Relaxed structures: amorphous In50Hf30Ga20 oxide

A learned potential made each cell by melting and quenching, and DFT then relaxed it at 0 K.

A cell of the glass, with its volume free (Ga7Hf11In19O61), relaxed in r2SCAN+rVV10:
98
Lattice="10.8167 0 0 0 10.8167 0 0 0 10.8167" pbc="T T T"
O 10.034 1.755 0.034
O 7.968 3.519 -0.001
O 5.58 6.001 0.012
O 7.944 0.161 0.287
O 9.667 5.575 0.326
Hf 1.557 8.453 0.357
Hf 4.226 1.588 0.53
In 7.457 5.425 0.623
O 3.552 7.905 0.732
In 0.985 0.993 0.936
O 6.118 8.622 1.129
Hf 8.147 8.976 1.094
In 7.653 1.935 1.267
O 1.218 6.574 1.272
Hf 1.936 4.756 1.42
O 10.246 8.471 1.423
O 4.278 10.589 1.364
O 2.65 2.234 1.715
O 5.642 2.324 1.709
O 8.111 7.071 1.732
O 1.67 9.934 1.839
In 4.934 6.813 1.932
O 3.72 5.027 2.16
Hf 10.112 6.613 2.201
O 6.377 5.119 2.48
O 8.24 9.984 2.834
O 0.738 4.261 2.855
O 0.189 1.424 2.975
Ga 4.107 9.807 3.005
O 8.557 2.167 3.085
O 9.097 4.987 3.122
In 5.044 3.707 3.242
O 3.378 8.095 3.459
In 2.105 1.707 3.74
In 1.361 8.982 3.685
O 0.541 7.101 3.83
Hf 9.407 0.403 3.853
Hf 10.041 3.454 3.961
O 5.821 7.271 3.979
In 7.429 5.756 4.181
O 5.453 10.16 4.218
O 2.802 10.624 4.22
O 3.53 2.957 4.43
O 8.734 7.419 4.409
In 7.138 8.879 4.498
O 10.746 10.013 4.835
O 6.373 3.424 4.897
Ga 4.196 7.219 4.988
O 1.026 2.916 5.213
O 4.189 5.375 5.246
O 9.404 1.935 5.419
O 8.095 10.622 5.354
In 10.397 6.581 5.579
O 9.646 4.589 5.708
In 7.285 1.766 5.916
Hf 2.637 4.084 5.927
In 4.119 10.305 5.917
O 7.052 5.692 6.286
O 1.577 5.827 6.31
O 3.869 8.331 6.369
Ga 5.591 4.457 6.451
In 9.608 9.723 6.638
O 7.053 8.453 6.668
O 5.838 0.43 6.89
In 0.012 2.283 6.979
O 4.117 3.454 7.093
O 10.07 7.819 7.214
O 3.164 0.731 7.276
O 6.732 3.11 7.502
In 8.43 4.538 7.511
O 0.031 0.305 7.796
O 1.63 3.418 7.785
Ga 6.48 7.039 7.807
Ga 6.695 9.858 7.834
O 5.105 5.77 7.947
O 8.276 10.768 8.035
In 4.887 1.833 8.165
In 1.461 6.009 8.339
O 9.397 2.784 8.399
O 10.315 5.182 8.595
In 1.909 10.706 8.67
O 7.777 6.146 8.882
O 5.891 8.625 8.955
In 9.601 7.132 9.286
Ga 2.378 3.266 9.46
O 0.819 7.562 9.496
Ga 4.631 5.121 9.589
Hf 9.437 0.106 9.689
O 2.895 9.304 9.727
O 5.095 0.472 9.826
O 2.771 5.199 9.771
O 4.365 3.197 9.855
O 8.831 8.944 9.956
O 2.397 1.454 10.051
Hf 9.909 3.741 10.145
O 0.454 10.235 10.302
Hf 4.763 9.264 10.54
O 1.024 3.66 10.75

A cell of the glass, with its volume free (Ga8Hf11In18O61), relaxed in r2SCAN+rVV10:
98
Lattice="10.7782 0 0 0 10.7782 0 0 0 10.7782" pbc="T T T"
O 5.404 10.718 0.348
O 4.402 5.25 0.413
O 7.097 3.014 0.454
In 8.905 7.347 0.504
O 4.662 2.606 0.716
O 9.563 1.41 0.757
Hf 0.373 5.041 0.758
O 1.112 2.95 0.908
In 5.671 6.906 0.884
Ga 7.259 10.039 0.935
O 3.022 0.734 1.046
O 0.619 10.199 1.378
In 3.052 3.722 1.522
O 9.583 4.204 1.575
O 10.641 6.853 1.561
O 7.51 6.286 1.717
O 8.571 8.984 1.958
Hf 5.063 1.147 2.145
In 7.58 4.206 2.099
O 7.017 0.512 2.233
O 1.767 5.189 2.21
Ga 2.254 10.404 2.318
In 10.232 2.399 2.451
O 5.683 8.247 2.476
O 2.658 8.611 2.493
Ga 10.052 9.845 2.565
In 1.346 7.095 3.049
O 3.561 2.641 3.232
O 4.189 10.539 3.391
O 9.779 0.625 3.567
In 7.429 7.843 3.55
O 8.617 3.058 3.698
O 6.37 4.832 3.741
O 5.83 2.004 3.835
Hf 4.229 8.511 3.845
O 1.711 0.565 3.862
O 3.51 6.621 3.902
O 0.007 8.774 3.94
In 7.706 1.101 4.162
In 4.722 3.837 4.508
O 8.589 6.497 4.592
O 7.855 9.738 4.701
In 3.47 1.043 4.965
O 0.914 6.416 5.105
In 7.912 4.472 5.167
O 5.835 8.043 5.208
In 0.306 10.54 5.225
O 2.43 4.304 5.515
In 9.981 7.549 5.627
O 2.936 8.632 5.571
Hf 2.913 6.483 5.808
O 5.228 0.018 6.118
O 7.258 2.436 6.056
O 4.572 5.275 6.077
Ga 6.712 9.627 6.148
O 10.422 1.395 6.322
O 4.32 2.492 6.336
In 0.53 4.496 6.29
O 2.097 0.257 6.56
O 9.406 3.857 6.587
O 10.401 9.16 6.824
O 7.364 5.387 6.977
In 5.906 6.744 6.953
Ga 5.919 1.525 7.07
Ga 8.83 1.985 7.075
O 7.767 0.298 7.251
O 10.102 6.199 7.396
Hf 3.303 3.896 7.487
O 4.07 7.574 7.534
Hf 3.018 9.445 7.499
O 1.393 3.128 7.715
O 2.131 5.762 7.669
O 6.967 8.54 7.697
Ga 0.975 1.328 7.758
In 9.102 9.893 8.428
Hf 8.602 4.867 8.471
O 4.636 5.145 8.568
O 4.402 10.403 8.573
O 1.955 8.293 8.711
O 8.609 2.846 8.793
O 10.364 0.735 8.894
O 5.805 2.05 8.869
Hf 0.376 7.035 8.881
O 2.134 0.634 9.206
O 3.541 3.015 9.318
Hf 3.41 6.567 9.333
In 5.93 9.327 9.387
O 9.842 8.336 9.627
O 7.06 5.194 9.666
O 9.855 5.664 9.938
Hf 3.96 1.106 9.986
Hf 5.538 3.832 9.983
O 7.819 10.759 10.024
O 1.641 6.047 10.191
O 4.53 7.907 10.213
Ga 8.218 1.816 10.33
In 0.681 0.944 10.713
O 7.086 8.334 10.776

A cell of the glass, with its volume free (Ga7Hf12In19O63), relaxed in r2SCAN+rVV10:
101
Lattice="10.9251 0 0 0 10.9251 0 0 0 10.9251" pbc="T T T"
O 0.548 5.718 0.007
O 3.09 10.248 0.083
O 0.433 10.742 0.159
O 8.546 1.798 0.613
O 3.287 7.054 0.622
Hf 4.374 8.767 0.64
In 2.006 1.088 0.717
O 6.316 9.366 0.756
In 4.658 5.383 0.909
Hf 10.282 9.128 1.053
Hf 7.384 0.112 1.218
Ga 4.85 2.028 1.162
O 5.737 3.638 1.159
O 2.702 4.565 1.151
O 9.583 7.23 1.223
Hf 7.504 7.571 1.173
In 9.676 5.11 1.467
Hf 1.636 6.513 1.626
O 5.613 7.1 1.591
O 1.167 8.459 1.579
O 0.763 2.102 2.086
O 7.716 5.631 2.153
O 8.362 9.202 2.186
O 3.357 1.763 2.273
O 5.862 0.874 2.466
O 0.45 5.104 2.624
O 4.359 9.187 2.837
O 10.706 10.216 2.832
In 1.927 3.576 2.989
O 8.377 0.589 3.058
In 10.335 1.337 3.359
In 4.037 0.21 3.453
O 3.76 4.583 3.542
O 2.112 7.11 3.566
Ga 6.836 5.161 3.729
O 9.527 3.178 3.765
In 1.469 9.135 3.752
O 6.155 3.448 3.982
Hf 8.974 9.641 4.153
In 6.946 1.534 4.303
In 5.828 8.532 4.261
O 5.626 6.453 4.461
O 7.869 8.035 4.724
O 10.615 8.44 4.691
In 3.561 6.304 4.799
O 2.56 10.576 4.828
O 2.214 2.822 4.94
O 8.225 5.3 5.001
O 7.047 10.392 5.007
O 4.772 1.31 5.067
Hf 4.315 3.332 5.073
O 9.941 0.212 5.228
Hf 9.607 3.913 5.526
O 0.399 4.973 5.716
In 0.478 7.007 5.878
O 8.11 2.228 6.083
O 4.893 9.107 6.099
O 3.281 4.777 6.22
O 2.463 7.535 6.155
Ga 3.591 0.369 6.441
In 8.036 6.772 6.421
O 5.66 3.946 6.495
O 10.798 2.579 6.638
Ga 6.517 9.979 6.832
Hf 1.733 3.566 6.859
Hf 9.625 0.934 7.043
O 3.184 2.058 7.235
Ga 7.121 3.218 7.304
O 9.914 7.289 7.428
O 5.33 0.332 7.492
O 8.429 4.608 7.477
O 4.957 6.71 7.58
Hf 3.644 8.281 7.646
O 8.162 10.533 7.634
O 7.131 8.181 7.66
O 2.854 10.21 7.839
In 4.649 4.743 8.159
O 10.704 0.06 8.496
O 0.291 4.635 8.454
O 2.736 4.282 8.601
O 9.017 2.22 8.735
O 2.003 7.821 8.786
O 6.13 3.002 8.852
Ga 9.56 4.03 8.875
In 8.785 8.948 8.902
In 4.662 1.369 9.084
In 0.307 6.685 9.106
Ga 6.057 7.228 9.114
In 1.439 9.799 9.383
O 4.746 8.51 9.525
O 5.593 5.544 9.907
O 10.583 8.512 9.912
O 7.658 7.501 10.105
Hf 9.954 1.117 10.232
O 0.598 2.329 10.305
In 1.746 4.003 10.318
O 8.854 4.455 10.536
O 3.513 2.21 10.58
In 7.175 3.207 10.67
O 8.821 10.278 10.731
O 6.023 1.137 10.823

A cell of the glass, with its volume free (Ga7Hf11In19O61), relaxed in r2SCAN+rVV10:
98
Lattice="10.8494 0 0 0 10.8494 0 0 0 10.8494" pbc="T T T"
In 5.694 5.765 0.089
O 1.717 7.104 0.115
O 6.089 9.604 0.269
O 8.589 3.757 0.715
O 9.53 0.879 0.798
Hf 1.638 8.903 1.011
Hf 8.016 10.3 1.028
O 5.505 4.017 1.226
In 0.471 5.878 1.219
O 8.521 8.333 1.255
Hf 7.05 2.646 1.432
In 10.443 2.716 1.557
In 3.569 2.757 1.558
In 4.926 10.327 1.828
O 6.797 0.691 1.983
O 5.535 6.516 2.079
O 3.341 8.899 2.242
O 1.489 2.246 2.343
O 0.737 10.14 2.342
O 0.54 7.609 2.394
O 3.812 0.978 2.52
In 7.332 7.353 2.69
O 0 4.576 2.757
O 3.409 4.295 2.911
O 8.887 2.528 2.99
O 8.717 10.234 3.035
O 5.996 9.074 3.189
O 6.223 2.957 3.28
Hf 5.392 4.844 3.39
In 2.003 0.421 3.461
O 7.488 5.419 3.503
In 10.258 8.902 3.524
Ga 9.194 0.966 3.865
In 1.661 3.723 3.906
In 4.126 8.113 3.997
In 9.149 4.346 4.224
O 8.224 8.166 4.467
O -0.001 0.669 4.573
O 4.421 6.201 4.688
O 2.747 9.615 4.938
Hf 6.902 9.884 4.874
O 2.439 1.792 5.126
O 5.445 0.508 5.17
O 8.014 0.742 5.224
In 6.507 2.298 5.253
O 0.026 3.351 5.257
O 5.256 3.947 5.405
O 9.964 5.797 5.563
O 2.127 4.81 5.653
O 5.334 8.76 5.692
O 10.439 9.033 5.674
O 8.121 3.456 5.859
In 3.733 0.351 6.195
Hf 0.676 1.593 6.216
In 8.778 7.254 6.26
Hf 3.929 4.926 6.428
In 1.535 8.838 6.507
Hf 0.505 5.026 6.818
O 7.57 9.634 6.843
O 6.95 6.565 6.997
O 1.184 6.912 7.088
Ga 9.392 9.812 7.06
O 1.853 0.184 7.156
Ga 5.496 7.744 7.19
O 4.123 6.563 7.515
O 10.014 0.61 7.56
In 8.661 2.63 7.613
O 0.598 3.029 7.65
O 6.68 1.799 7.747
O 3.576 3.413 7.845
O 9.524 8.199 8.031
O 4.301 0.674 8.344
O 9.029 4.742 8.285
O 2.571 8.927 8.33
Ga 7.354 5.574 8.493
O 5.513 8.983 8.545
In 6.643 10.685 8.567
O 1.563 5.077 8.694
Hf 5.156 2.592 9.037
In 2.456 6.931 8.974
Ga 2.673 10.677 9.017
O 6.011 4.435 9.053
Hf 1.87 3.196 9.255
O 9.489 2.374 9.45
O 1.379 1.106 9.646
O 8.389 10.273 9.74
Hf 10.263 0.476 9.802
O 7.303 6.724 9.935
Ga 9.596 4.258 10.066
In 9.179 7.888 10.076
O 4.245 7.003 10.217
Ga 4.726 8.742 10.188
O 3.539 2.854 10.375
O 6.246 1.851 10.533
O 0.085 9.465 10.458
O 9.941 6.04 10.57
O 3.252 9.88 10.684
O 0.565 3.772 10.806

A cell of the glass, with its volume free (Ga8Hf11In18O61), relaxed in r2SCAN+rVV10:
98
Lattice="10.8097 0 0 0 10.8097 0 0 0 10.8097" pbc="T T T"
Hf 9.848 2.132 0.121
Ga 8.96 6.092 0.196
In 1.434 4.474 0.31
O 4.067 0.311 0.555
O 2.964 2.797 0.569
O 8.341 3.307 0.581
Ga 4.753 5.085 0.844
O 1.524 0.073 1.13
O 5.819 3.592 1.246
In 5.932 8.238 1.2
O 3.048 5.401 1.332
O 6.388 10.256 1.259
O 9.25 0.498 1.352
O 0.231 3.121 1.465
O 6 6.242 1.56
O 10.138 8.839 1.794
In 4.639 2.102 1.992
O 8.669 5.814 2.003
O 3.946 8.233 2.163
Hf 3.114 10.017 2.15
In 7.763 3.514 2.49
O 0.662 6.076 2.563
In 0.111 0.12 2.765
O 7.564 8.24 2.754
In 7.74 10.464 2.854
O 6.799 1.711 3.022
Hf 9.911 7.217 3.017
In 2.775 6.488 3.066
O 4.023 0.563 3.243
In 0.545 4.002 3.43
Hf 6.79 6.53 3.534
O 3.814 3.27 3.632
O 1.78 9.932 3.643
O 9.376 3.629 3.875
O 0.902 1.96 3.991
O 4.702 5.959 3.967
O 9.375 0.199 4.123
O 6.774 4.43 4.192
O 8.621 6.297 4.447
In 2.847 1.702 4.605
O 6.676 10.204 4.663
Ga 4.981 4.061 4.824
O 1.798 5.084 4.756
O 2.708 7.642 4.898
O 10.75 7.638 4.906
In 6.863 1.367 5.132
O 6.335 7.517 5.219
Ga 8.36 4.268 5.293
In 10.187 1.483 5.632
In 2.375 9.627 5.684
Ga 1.321 6.524 5.848
Hf 4.48 6.938 5.817
O 5.335 2.49 5.884
O 8.317 2.506 6.044
O 3.56 0.541 6.103
Ga 6.457 9.25 6.201
O 0.994 0.309 6.311
In 9.169 7.189 6.309
O 4.785 4.997 6.395
O 4.576 8.908 6.508
O 0.067 3.212 6.789
O 8.369 5.242 6.843
O 6.552 0.32 7.183
O 2.851 6.629 7.213
O 9.548 0.182 7.314
O 0.083 6.404 7.315
O 7.773 8.373 7.32
Hf 4.672 1.386 7.529
O 1.975 9.094 7.716
O 3.617 3.095 7.865
O 5.171 6.891 8
Ga 8.093 0.756 8.211
In 1.563 2.992 8.157
In 9.476 4.11 8.161
Hf 3.928 5.128 8.247
Hf 0.517 10.493 8.233
Hf 3.848 8.505 8.524
O 4.33 10.496 8.717
In 7.017 7.222 8.935
O 1.933 1.056 8.974
O 8.406 2.432 9.006
O 2.111 4.907 9.122
In 1.02 7.043 9.095
O 10.633 8.827 9.339
O 5.725 1.795 9.391
O 8.001 5.341 9.541
O 0.059 3.326 9.617
O 7.775 10.487 9.733
O 5.154 4.909 9.834
O 10.339 0.453 9.883
O 2.816 7.609 9.913
O 5.553 8.601 9.939
In 6.775 3.514 10.003
Hf 5.772 10.71 10.17
O 10.74 5.971 10.56
O 8.222 7.832 10.611
Ga 2.478 1.17 10.733
Hf 9.416 9.594 10.764
